Relaxed surfaces of CaHf2N3 (P63/mmc)

Miller indices refer to the conventional cell with roughly a = 3.2 Å, c = 16.6 Å. A slab's termination, or an adsorbate's site, needn't be the most stable one. Unless it was free, the lattice is the bulk crystal's, which may come from another functional.

A (0001) slab (4 Ca, 8 Hf and 12 N atoms), relaxed in r2SCAN+rVV10:
24
Lattice="3.2337 0 0 0 5.6009 0 0 0 31.6357" pbc="T T F"
Ca 0 5.451 7.554
N 1.617 0.863 9.111
N 0 3.795 9.252
Hf 0 1.902 10.099
Hf 1.617 4.651 10.26
N 1.617 2.771 11.638
N 0 0.015 11.699
Hf 0 1.86 13.048
Hf 1.617 4.679 13.124
N 1.617 0.938 14.204
N 0 3.73 14.203
Ca 0 0.007 15.827
Ca 1.617 2.793 15.809
N 0 1.862 17.432
N 1.617 4.671 17.433
Hf 0 3.722 18.511
Hf 1.617 0.941 18.587
N 1.617 2.786 19.936
N 0 0.029 19.998
Hf 0 3.75 21.376
Hf 1.617 0.899 21.537
N 1.617 4.606 22.384
N 0 1.938 22.525
Ca 1.617 2.95 24.081

A (0001) slab with Ca beyond the crystal's formula (3 Ca, 4 Hf and 6 N atoms), relaxed in r2SCAN+rVV10:
13
Lattice="3.2337 0 0 -1.6168 2.8004 0 0 0 31.6357" pbc="T T F"
Ca 0 0 7.517
N 0 1.867 9.092
Hf 1.617 0.933 10.219
N 0 0 11.665
Hf 1.617 0.933 13.095
N 0 1.867 14.199
Ca 0 0 15.818
N 1.617 0.933 17.437
Hf 0 1.867 18.541
N 0 0 19.971
Hf 0 1.867 21.417
N 1.617 0.933 22.544
Ca 0 0 24.118

A (0001) slab with Hf2N3 beyond the crystal's formula (2 Ca, 6 Hf and 9 N atoms), relaxed in r2SCAN+rVV10:
17
Lattice="3.2337 0 0 -1.6168 2.8004 0 0 0 36.7251" pbc="T T F"
N 1.617 0.933 7.67
Hf 0 1.867 8.393
N 0 0 10.173
Hf 0 1.867 11.411
N 1.617 0.933 12.612
Ca 0 0 14.17
N 0 1.867 15.826
Hf 1.617 0.933 16.93
N 0 0 18.363
Hf 1.617 0.933 19.795
N 0 1.867 20.899
Ca 0 0 22.555
N 1.617 0.933 24.113
Hf 0 1.867 25.314
N 0 0 26.552
Hf 0 1.867 28.332
N 1.617 0.933 29.055
